Relaxed surfaces of SrTh2N3 (P-3m1)

Miller indices refer to the conventional cell with roughly a = 3.7 Å, c = 9.1 Å. A slab's termination, or an adsorbate's site, needn't be the most stable one. Unless it was free, the lattice is the bulk crystal's, which may come from another functional.

A (01-12) slab (15 N, 5 Sr and 10 Th atoms), relaxed in r2SCAN:
30
Lattice="3.6968 0 0 0 11.1114 0 0 0 26.3784" pbc="T T F"
Sr 0 0.023 7.972
N 1.848 2.195 8.032
Th 0 3.673 8.013
Th 0 7.421 7.998
N 1.848 5.641 8.196
N 1.848 8.975 8.185
N 0 3.908 10.314
N 0 7.366 10.346
Sr 1.848 1.822 10.606
Th 1.848 5.564 10.611
Th 1.848 9.27 10.604
N 0 10.941 10.656
N 1.848 5.711 13.06
Sr 0 3.69 13.189
Th 0 7.438 13.201
N 1.848 9.245 13.189
Th 0 11.053 13.177
N 1.848 1.668 13.319
N 0 7.55 15.723
Th 1.848 1.816 15.767
Sr 1.848 5.558 15.773
Th 1.848 9.221 15.775
N 0 0.013 16.033
N 0 3.472 16.064
N 1.848 1.738 18.182
N 1.848 9.516 18.193
N 1.848 5.185 18.347
Th 0 3.706 18.366
Sr 0 7.357 18.406
Th 0 11.07 18.38

A (01-12) slab with Sr2 beyond the crystal's formula (24 N, 10 Sr and 16 Th atoms), relaxed in r2SCAN:
50
Lattice="3.6968 0 0 0 22.2227 0 0 0 26.3784" pbc="T T F"
Sr 0 0.174 7.846
Sr 0 10.806 7.766
N 1.848 2.162 8.045
Th 0 3.683 8.058
Th 0 7.314 8.054
N 1.848 5.554 8.213
N 1.848 8.889 8.158
N 0 3.852 10.354
N 0 7.322 10.396
Sr 1.848 13.058 10.376
N 0 10.989 10.531
Sr 1.848 1.768 10.626
Th 1.848 9.274 10.563
Th 1.848 5.538 10.653
N 0 15.194 10.673
Th 1.848 16.648 10.652
Th 1.848 20.286 10.656
N 0 21.884 10.695
N 0 18.532 10.88
N 1.848 16.845 12.991
N 1.848 20.303 13.05
N 1.848 5.724 13.086
Th 0 11.121 13.065
Sr 0 3.69 13.189
Th 0 7.446 13.154
Sr 0 14.801 13.189
Th 0 22.156 13.224
N 1.848 1.655 13.292
N 1.848 9.299 13.329
Th 0 18.482 13.313
N 1.848 12.757 13.388
N 0 11.071 15.499
Th 1.848 1.841 15.725
N 0 7.719 15.683
Th 1.848 9.316 15.723
Th 1.848 12.954 15.726
N 0 14.409 15.706
Sr 1.848 5.612 15.753
N 0 18.613 15.848
Th 1.848 20.328 15.815
N 0 0.058 15.982
N 0 3.527 16.024
Sr 1.848 16.545 16.002
N 1.848 1.825 18.165
N 1.848 20.713 18.22
Th 0 0.066 18.324
Th 0 3.696 18.321
N 1.848 5.217 18.333
Sr 0 7.206 18.533
Sr 0 18.797 18.613

A (01-12) slab with NSr beyond the crystal's formula (28 N, 10 Sr and 18 Th atoms), relaxed in r2SCAN:
56
Lattice="3.6968 0 0 0 22.2227 0 0 0 28.7133" pbc="T T F"
Sr 1.848 9.072 7.597
Th 1.848 5.513 7.869
N 0 7.316 8.034
N 0 4.248 8.164
Th 0 3.461 10.319
N 1.848 5.595 10.312
Th 0 7.501 10.381
Sr 0 11.251 10.36
N 1.848 9.129 10.478
Th 0 14.848 10.521
Sr 0 22.176 10.485
N 1.848 1.949 10.568
N 1.848 13.431 10.561
Th 0 18.543 10.564
N 1.848 16.807 10.718
N 1.848 20.085 10.72
N 0 3.951 12.836
N 0 15.047 12.835
Th 1.848 5.525 12.924
N 0 7.341 12.944
N 0 18.488 12.899
Th 1.848 9.295 12.978
N 0 10.959 13.025
Sr 1.848 12.965 13.042
Sr 1.848 1.812 13.103
Th 1.848 16.703 13.164
Th 1.848 20.373 13.172
N 0 22.002 13.269
N 1.848 5.755 15.444
Th 0 7.385 15.542
Th 0 11.054 15.549
Sr 0 3.723 15.61
Sr 0 14.792 15.671
N 1.848 16.799 15.689
Th 0 18.462 15.735
Th 0 0.01 15.789
N 1.848 9.27 15.814
N 1.848 20.416 15.769
N 1.848 1.584 15.878
N 1.848 12.711 15.878
N 0 7.673 17.994
N 0 10.951 17.996
N 0 3.585 18.145
Th 1.848 9.215 18.149
Sr 1.848 5.582 18.229
Th 1.848 12.909 18.193
N 0 14.326 18.152
N 0 18.628 18.236
Th 1.848 20.256 18.333
Th 1.848 2.073 18.394
Sr 1.848 16.506 18.354
N 0 22.162 18.401
N 1.848 1.287 20.549
N 1.848 20.442 20.679
Th 0 0.022 20.844
Sr 0 18.685 21.116

A (01-12) slab with NSr beyond the crystal's formula (28 N, 10 Sr and 18 Th atoms), relaxed in r2SCAN:
56
Lattice="3.6968 0 0 0 22.2227 0 0 0 26.3784" pbc="T T F"
Sr 0 10.799 7.671
Sr 0 0.048 7.954
N 1.848 2.194 8.043
Th 0 3.649 8.018
Th 0 7.312 8.009
Th 0 18.616 8.008
N 1.848 8.872 8.12
N 1.848 5.564 8.181
N 1.848 20.393 8.241
N 1.848 17.361 8.312
N 0 3.88 10.331
N 0 7.344 10.359
Th 1.848 16.501 10.439
Th 1.848 9.275 10.548
Sr 1.848 12.985 10.471
N 0 18.624 10.508
Sr 1.848 1.839 10.625
Th 1.848 5.541 10.619
Th 1.848 20.422 10.597
N 0 10.875 10.698
N 0 15.032 10.665
N 0 22.046 10.775
N 1.848 5.718 13.081
Th 0 7.39 13.142
N 1.848 16.94 13.058
Sr 0 3.69 13.189
N 1.848 9.288 13.204
Th 0 11.142 13.19
Sr 0 14.801 13.189
Th 0 18.46 13.188
N 1.848 20.314 13.174
Th 0 22.212 13.237
N 1.848 1.662 13.297
N 1.848 12.662 13.32
N 0 7.557 15.603
N 0 14.571 15.714
N 0 18.727 15.68
Th 1.848 1.838 15.76
Sr 1.848 5.541 15.753
Th 1.848 9.18 15.781
Th 1.848 20.327 15.83
N 0 10.978 15.87
Th 1.848 13.102 15.94
Sr 1.848 16.618 15.907
N 0 0.036 16.02
N 0 3.5 16.047
N 1.848 9.209 18.138
N 1.848 12.241 18.067
N 1.848 1.815 18.197
N 1.848 5.186 18.335
N 1.848 20.731 18.259
Th 0 0.068 18.369
Th 0 3.731 18.36
Sr 0 7.332 18.424
Th 0 10.986 18.37
Sr 0 18.803 18.707

A (01-12) slab with NSrTh2 beyond the crystal's formula (28 N, 10 Sr and 20 Th atoms), relaxed in r2SCAN:
58
Lattice="3.6968 0 0 0 22.2227 0 0 0 26.3784" pbc="T T F"
Sr 0 10.86 7.819
Sr 0 0.023 8.007
N 1.848 2.138 8.049
Th 0 3.616 8.005
Th 0 7.301 7.964
Th 0 15.089 8.044
N 1.848 8.878 8.118
Th 0 18.62 8.078
N 1.848 5.55 8.176
N 1.848 16.841 8.259
N 1.848 20.172 8.257
N 0 15.055 10.233
N 0 3.865 10.314
N 0 7.312 10.309
N 0 18.507 10.446
Th 1.848 9.228 10.539
Sr 1.848 12.901 10.526
Sr 1.848 1.821 10.634
Th 1.848 5.512 10.592
N 0 10.885 10.588
Th 1.848 16.751 10.7
Th 1.848 20.416 10.689
N 0 22.065 10.729
N 1.848 5.699 13.033
Th 0 7.409 13.148
N 1.848 9.209 13.102
Th 0 11.04 13.107
Sr 0 3.69 13.189
N 1.848 12.784 13.223
Sr 0 14.801 13.189
N 1.848 16.819 13.155
Th 0 22.194 13.231
N 1.848 1.681 13.345
Th 0 18.563 13.271
N 1.848 20.393 13.276
N 0 7.538 15.649
Sr 1.848 5.558 15.744
Th 1.848 9.186 15.69
Th 1.848 12.851 15.679
Th 1.848 1.867 15.787
N 0 18.717 15.79
Th 1.848 20.375 15.84
N 0 11.095 15.932
Sr 1.848 16.701 15.853
N 0 0.068 16.069
N 0 3.515 16.064
N 0 14.547 16.146
N 1.848 9.431 18.121
N 1.848 12.762 18.12
N 1.848 1.829 18.202
N 1.848 5.241 18.33
Th 0 10.983 18.301
Th 0 14.513 18.334
N 1.848 20.724 18.26
Th 0 0.079 18.415
Th 0 3.764 18.373
Sr 0 7.356 18.371
Sr 0 18.743 18.559
